Relaxed surfaces of Sc4GeS2 (I4/mmm)

Miller indices refer to the conventional cell with roughly a = 5.3 Å, c = 10.4 Å. A slab's termination, or an adsorbate's site, needn't be the most stable one. Unless it was free, the lattice is the bulk crystal's, which may come from another functional.

A (001) slab (3 Ge, 6 S and 12 Sc atoms), relaxed in r2SCAN with the first 7 atoms held:
21
Lattice="5.2464 0 0 0 5.2464 0 0 0 27.9781" pbc="T T F"
Sc 0 0 12.702
S 2.623 0 12.689
S 0 2.623 12.689
Sc 2.623 2.623 12.676
Ge 0 0 15.302
Sc 2.623 0 15.302
Sc 0 2.623 15.302
S 2.623 0 7.343
S 0 2.623 7.343
Sc 2.623 2.623 7.586
Sc 0 0 7.856
Sc 2.623 0 10.057
Sc 0 2.623 10.057
Ge 2.623 2.623 10.098
Sc 0 0 17.918
S 2.623 0 17.897
S 0 2.623 17.897
Sc 2.623 2.623 18.056
Sc 2.623 0 20.418
Sc 0 2.623 20.418
Ge 2.623 2.623 20.914

A (100) slab (4 Ge, 8 S and 16 Sc atoms), relaxed in r2SCAN:
28
Lattice="5.2464 0 0 0 10.4521 0 0 0 22.7697" pbc="T T F"
Ge 2.623 5.226 7.167
S 0 2.534 7.345
S 0 7.918 7.345
Sc 2.623 2.639 7.614
Sc 0 5.226 7.627
Sc 2.623 7.813 7.614
Sc 0 0 7.651
Sc 2.623 5.226 9.927
Sc 2.623 0 10.034
Sc 0 2.611 10.07
S 2.623 2.624 10.106
Sc 0 7.841 10.07
S 2.623 7.828 10.106
Ge 0 0 10.202
Ge 2.623 5.226 12.568
S 0 2.602 12.664
Sc 2.623 2.615 12.7
Sc 0 5.226 12.736
S 0 7.85 12.664
Sc 2.623 7.838 12.7
Sc 0 0 12.843
Sc 2.623 0 15.143
Sc 2.623 5.226 15.118
Sc 0 2.587 15.156
Sc 0 7.865 15.156
S 2.623 2.692 15.424
S 2.623 7.76 15.424
Ge 0 0 15.603
